Relaxed structures: amorphous Fe39Co36Zr16Mo9

A learned potential made each cell by melting and quenching, and DFT then relaxed it at 0 K.

A cell of the glass, with its volume free (36 Co, 39 Fe, 9 Mo and 16 Zr atoms), relaxed in r2SCAN:
100
Lattice="11.08 0 0 0 11.08 0 0 0 11.08" pbc="T T T"
Co 4.965 5.266 0.009
Fe 9.321 6.758 0.101
Co 3.763 10.36 0.248
Co 8.464 10.787 0.34
Zr 1.987 1.637 0.378
Fe 7.503 4.851 0.529
Fe 0.413 7.854 0.627
Zr 6.144 9.674 0.743
Co 6.819 7.064 0.75
Fe 6.013 3.043 0.939
Fe 9.872 4.424 1.046
Co 4.446 7.594 1.212
Mo 0.108 10.325 1.186
Fe 4.483 1.168 1.557
Fe 3.739 3.647 1.589
Fe 2.418 8.708 1.562
Mo 2.616 5.964 1.702
Co 10.636 2.312 1.785
Fe 6.784 0.908 1.974
Co 1.244 3.93 2.003
Co 11.01 6.32 2.216
Zr 8.988 8.763 2.231
Fe 9.111 0.65 2.344
Co 2.493 11.002 2.348
Fe 8.084 3.232 2.414
Fe 8.471 5.977 2.51
Zr 5.722 5.389 2.625
Co 6.467 8.066 2.821
Co 2.872 2.142 3.145
Fe 0.461 0.733 3.248
Co 5.486 2.898 3.332
Zr 4.24 9.456 3.334
Co 10.23 4.271 3.396
Co 3.334 4.593 3.821
Fe 2.544 7.23 3.795
Co 6.979 10.254 3.818
Zr 0.802 9.199 3.895
Co 4.835 0.748 3.997
Fe 7.327 1.555 4.238
Fe 1.156 5.355 4.224
Fe 9.72 2.165 4.284
Co 4.751 7.066 4.38
Mo 9.973 6.661 4.503
Co 9.197 10.724 4.454
Mo 1.041 2.699 4.733
Fe 2.433 0.35 4.784
Zr 7.919 4.327 4.891
Zr 7.342 7.479 5.109
Co 5.462 5.069 5.446
Fe 9.996 8.801 5.619
Zr 3.953 2.791 5.652
Co 5.613 9.487 5.713
Fe 3.367 8.578 5.823
Fe 10.386 4.539 5.912
Fe 3.262 5.877 5.896
Mo 11.023 0.33 6.017
Co 6.147 0.841 6.143
Co 4.018 0.05 6.409
Fe 8.63 1.779 6.352
Zr 0.952 7.114 6.483
Fe 1.682 4.226 6.61
Fe 6.367 3.225 6.794
Co 5.096 7.179 6.858
Zr 8.128 10.084 6.865
Co 2.167 1.513 6.978
Mo 1.898 10.032 7.115
Fe 6.88 5.541 7.309
Mo 10.881 2.488 7.408
Co 8.57 3.846 7.724
Zr 9.198 6.955 7.824
Co 10.809 9.406 7.806
Co 6.885 8.018 7.925
Co 4.696 1.953 8.1
Fe 3.196 7.563 8.115
Co 10.86 4.83 8.226
Mo 7.141 1.418 8.325
Zr 4.425 4.915 8.391
Zr 5.072 9.827 8.444
Co 9.513 0.555 8.607
Fe 1.876 5.549 8.631
Fe 2.214 2.95 8.788
Fe 0.798 0.593 8.864
Fe 3.223 0.596 9.173
Co 0.39 7.322 9.235
Co 6.521 3.649 9.443
Co 7.504 10.439 9.379
Co 6.975 6.034 9.604
Fe 9.118 4.809 9.778
Co 5.105 7.526 9.944
Zr 1.964 9.339 9.952
Mo 10.007 9.331 10.047
Fe 7.725 8.28 10.067
Fe 0.053 3.274 10.212
Fe 4.316 2.848 10.323
Fe 5.705 0.925 10.419
Fe 2.917 6.815 10.468
Co 2.513 4.336 10.697
Fe 10.533 0.966 10.762
Zr 8.347 2.277 10.876
Fe 0.536 5.578 10.892

A cell of the glass, with its volume free (36 Co, 39 Fe, 9 Mo and 16 Zr atoms), relaxed in r2SCAN:
100
Lattice="11.0749 0 0 0 11.0749 0 0 0 11.0749" pbc="T T T"
Co 0.519 4.348 0.085
Fe 6.471 7.237 0.313
Fe 3.364 9.91 0.349
Co 2.455 5.728 0.448
Co 8.735 6.847 0.604
Co 5.845 9.602 0.634
Fe 4.742 5.363 0.652
Co 0.931 9.485 0.746
Co 0.106 6.774 0.79
Co 1.814 0.671 0.898
Fe 4.662 0.949 0.861
Mo 2.929 3.131 1.115
Fe 9.853 8.839 1.225
Co 0.207 2.379 1.351
Mo 6.241 3.034 1.436
Zr 9.275 4.297 1.531
Fe 8.744 1.723 1.675
Fe 2.544 7.657 1.726
Fe 8.207 10.472 1.821
Co 4.946 7.457 2.28
Co 6.42 0.68 2.399
Fe 7.334 8.306 2.395
Zr 10.877 0.087 2.789
Zr 1.072 4.949 2.787
Co 3.583 5.585 2.828
Zr 6.679 5.602 2.806
Mo 4.821 9.788 2.844
Fe 2.194 9.888 2.752
Fe 3.363 0.917 2.9
Fe 9.495 6.71 2.855
Fe 0.455 8.021 2.883
Mo 4.435 3.331 3.228
Co 1.626 2.388 3.367
Co 10.302 2.567 3.568
Fe 7.531 2.924 3.623
Fe 9.375 9.095 3.651
Co 3.123 7.969 4.043
Co 8.479 0.788 4.05
Co 7.318 9.833 4.394
Co 7.834 7.22 4.643
Fe 0.955 9.251 4.75
Zr 5.693 0.746 4.833
Mo 5.531 8.236 4.841
Co 3.358 10.402 4.823
Zr 9.434 4.632 4.864
Fe 4.442 5.921 4.992
Fe 3.244 1.718 5.197
Fe 2.867 4.124 5.191
Fe 10.159 7.47 5.195
Fe 6.691 4.927 5.439
Co 0.727 3.18 5.499
Zr 1.507 6.605 5.549
Co 9.81 10.319 5.538
Fe 9.675 1.959 5.843
Co 5.07 3.297 5.757
Zr 0.99 0.501 5.851
Co 7.383 2.578 5.924
Co 7.789 0.2 6.396
Co 2.594 9.115 6.535
Fe 8.508 6.216 6.703
Fe 5.457 9.73 6.919
Co 6.264 6.746 6.97
Fe 4.016 7.275 7.046
Zr 8.199 8.721 6.983
Fe 0.088 8.941 6.998
Co 3.588 0.05 7.245
Co 4.605 4.745 7.54
Zr 2.633 2.518 7.625
Co 2.153 5.17 7.57
Fe 10.538 6.694 7.687
Zr 5.705 1.503 7.809
Zr 10.819 4.02 7.864
Co 0.012 1.523 8.135
Zr 7.462 4.28 8.069
Co 1.684 7.663 8.108
Co 9.822 10.554 8.079
Mo 8.631 1.686 8.299
Fe 7.348 10.642 8.672
Fe 3.599 9.002 8.835
Zr 1.488 10.491 9.001
Co 8.048 6.85 9.139
Mo 5.955 8.445 9.079
Fe 5.698 5.985 9.325
Fe 3.404 6.347 9.298
Fe 0.919 6.031 9.564
Co 4.964 10.776 9.566
Fe 2.493 4.119 9.744
Fe 10.497 8.253 9.737
Fe 3.278 1.226 9.989
Zr 5.039 3.309 10.006
Fe 9.652 5.429 10.006
Fe 1.118 2.176 10.126
Co 9.96 2.937 10.174
Fe 7.752 2.83 10.429
Co 1.945 8.013 10.466
Mo 8.061 9.122 10.469
Zr 10.033 0.273 10.72
Mo 6.944 0.691 10.824
Fe 7.207 5.028 10.925
Co 4.226 7.678 11.006

A cell of the glass, with its volume free (36 Co, 39 Fe, 9 Mo and 16 Zr atoms), relaxed in r2SCAN:
100
Lattice="11.0592 0 0 0 11.0592 0 0 0 11.0592" pbc="T T T"
Co 3.546 6.211 0.038
Co 1.498 10.448 0.031
Co 6.398 3.525 0.148
Fe 1.936 3.71 0.118
Fe 4.464 1.505 0.301
Co 7.318 7.63 0.394
Fe 9.792 6.831 0.502
Fe 4.905 8.166 0.573
Zr 10.505 4.145 0.846
Co 2.489 8.19 1.02
Co 3.534 10.409 0.986
Fe 5.775 5.75 1.093
Fe 8.33 2.729 1.159
Fe 6.213 10.189 1.229
Co 8.328 0.292 1.708
Mo 1.621 5.7 1.705
Zr 1.685 1.619 1.789
Co 6.284 1.637 1.822
Co 0.279 8.104 1.779
Co 10.609 10.56 1.836
Fe 8.058 5.883 2.012
Zr 4.128 3.77 2.069
Mo 8.812 8.655 2.196
Co 3.936 6.647 2.388
Co 10.121 1.83 2.513
Co 6.456 7.866 2.618
Fe 1.689 10.008 2.608
Fe 4.318 0.823 2.662
Fe 6.745 3.981 2.781
Co 10.349 6.193 2.877
Fe 9.183 4.065 3.309
Fe 1.956 7.539 3.32
Zr 4.27 9.123 3.284
Co 7.915 1.904 3.475
Co 0.546 3.689 3.465
Co 7.043 10.085 3.565
Co 9.293 10.93 3.848
Fe 2.619 5.054 3.932
Mo 5.657 6.017 3.909
Co 10.696 8.936 3.939
Fe 0.498 0.719 4.147
Co 2.837 2.643 4.122
Co 5.593 2.23 4.153
Fe 2.839 0.337 4.46
Zr 8.399 7.044 4.638
Fe 5.386 0.106 4.87
Fe 1.761 9.223 4.952
Fe 9.704 2.291 5.088
Co 4.665 4.102 5.064
Zr 0.665 6.487 5.219
Co 6.021 8.498 5.313
Fe 9.89 4.809 5.402
Mo 3.684 7.134 5.374
Fe 7.712 0.822 5.486
Zr 7.387 4.01 5.636
Co 8.345 9.501 5.556
Zr 0.956 3.125 6.044
Co 3.876 9.746 6.015
Co 10.251 0.168 6.086
Fe 10.618 8.879 6.342
Fe 2.891 5.051 6.434
Fe 1.495 11.015 6.549
Zr 3.7 1.798 6.576
Fe 5.745 6.242 6.628
Co 6.125 2.14 6.758
Fe 9.703 6.713 7.154
Mo 2.06 8.162 7.21
Mo 7.381 7.959 7.388
Zr 6.087 10.658 7.44
Fe 9.749 3.883 7.521
Co 4.908 4.217 7.476
Mo 8.459 1.754 7.683
Co 0.799 5.475 7.682
Fe 4.698 8.259 7.819
Fe 10.907 1.49 7.949
Fe 7.907 5.403 8.029
Fe 3.237 10.364 8.113
Co 2.454 3.619 8.237
Zr 9.083 10.109 8.343
Co 3.363 6.235 8.366
Fe 0.779 10.139 8.647
Co 6.77 3.491 8.722
Co 0.083 7.702 8.69
Co 4.878 1.64 8.92
Fe 0.381 3.54 9.277
Fe 10.04 5.532 9.416
Zr 5.85 6.454 9.48
Fe 8.674 7.52 9.497
Zr 2.249 1.338 9.564
Fe 8.879 3.265 9.746
Fe 6.724 9.072 9.692
Fe 2.634 8.341 9.754
Zr 4.172 3.965 9.984
Mo 4.687 10.291 9.966
Fe 1.388 5.965 10.092
Zr 7.123 0.957 10.232
Zr 10.307 1.025 10.67
Co 7.963 5.245 10.724
Mo 10.817 8.964 10.667
Co 8.603 9.736 11.03

A cell of the glass, with its volume free (36 Co, 39 Fe, 9 Mo and 16 Zr atoms), relaxed in r2SCAN:
100
Lattice="11.0713 0 0 0 11.0713 0 0 0 11.0713" pbc="T T T"
Co 0.912 4.867 0.206
Co 4.941 3.482 0.407
Fe 7.453 6.904 0.375
Co 10.415 0.9 0.486
Fe 3.932 7.708 0.505
Co 7.353 4.636 0.887
Fe 3.195 5.406 0.89
Mo 2.476 3.076 1.037
Fe 9.498 7.903 1.099
Co 4.196 10.231 1.117
Zr 1.729 11.068 1.081
Fe 8.736 2.661 1.383
Zr 1.222 7.58 1.35
Fe 0.069 2.917 1.493
Zr 9.713 5.34 1.665
Fe 5.533 5.687 1.708
Fe 8.235 0.366 1.777
Fe 10.308 9.904 1.912
Mo 4.162 1.577 1.986
Co 6.472 2.46 1.999
Co 7.749 9.148 2.002
Mo 5.589 8.071 2.311
Fe 3.479 6.587 2.885
Co 3.176 9.005 2.853
Fe 4.223 4.093 3.043
Mo 10.519 1.032 3.084
Fe 7.847 6.95 3.119
Zr 5.798 10.688 3.239
Fe 1.74 2.134 3.277
Mo 7.375 4.266 3.467
Zr 1.246 4.863 3.464
Fe 10.57 7.607 3.452
Co 0.918 9.683 3.545
Fe 3.145 0.196 3.645
Fe 9.872 3.275 3.721
Fe 7.916 1.66 3.768
Co 5.727 6.14 4.105
Zr 8.891 10.007 4.242
Fe 5.509 2.176 4.294
Fe 9.459 5.482 4.326
Co 1.786 7.452 4.336
Co 6.749 8.479 4.734
Fe 4.369 7.903 4.764
Fe 3.227 2.824 5.032
Fe 3.543 5.471 5.074
Fe 1.348 0.382 5.218
Co 9.08 7.635 5.226
Fe 2.768 9.501 5.281
Co 0.687 2.579 5.414
Co 5.51 4.273 5.462
Fe 9.637 1.54 5.561
Fe 7.573 3.005 5.782
Co 0.033 6.276 5.849
Co 3.966 0.444 5.879
Zr 6.743 0.373 6.062
Co 10.132 4.097 6.092
Co 1.646 4.611 6.132
Zr 0.056 8.94 6.121
Zr 7.632 5.975 6.286
Co 5.016 2.437 6.753
Co 5.085 6.428 6.858
Zr 2.507 7.158 7.032
Fe 8.161 8.912 6.99
Co 0.07 0.347 7.094
Zr 5.225 9.073 7.076
Co 8.799 0.657 7.469
Fe 3.701 4.561 7.474
Zr 2.386 2.177 7.733
Co 9.686 7.055 7.746
Fe 6.308 4.291 7.808
Fe 10.823 2.405 7.939
Zr 2.346 10.177 7.906
Mo 8.716 3.522 8.02
Co 4.771 0.557 8.2
Co 6.837 1.854 8.289
Zr 0.407 4.999 8.455
Co 6.852 7.338 8.526
Fe 9.954 9.904 8.514
Co 0.532 8.032 8.904
Mo 7.184 10.302 8.888
Co 4.127 7.894 9.058
Fe 4.824 2.867 9.179
Co 0.611 0.276 9.498
Fe 8.303 5.571 9.481
Fe 8.787 8.173 9.669
Mo 8.918 1.338 9.784
Co 2.874 4.071 9.814
Zr 5.227 5.672 9.903
Fe 2.363 6.469 9.889
Co 4.234 10.13 9.856
Fe 0.888 2.476 10.166
Fe 7.167 3.315 10.175
Co 3.299 1.361 10.349
Fe 2.198 8.981 10.252
Fe 9.876 3.737 10.408
Co 10.447 6.571 10.406
Mo 6.111 8.844 10.656
Co 10.923 9.436 10.731
Zr 6.11 0.841 10.933
Co 8.627 10.101 10.995
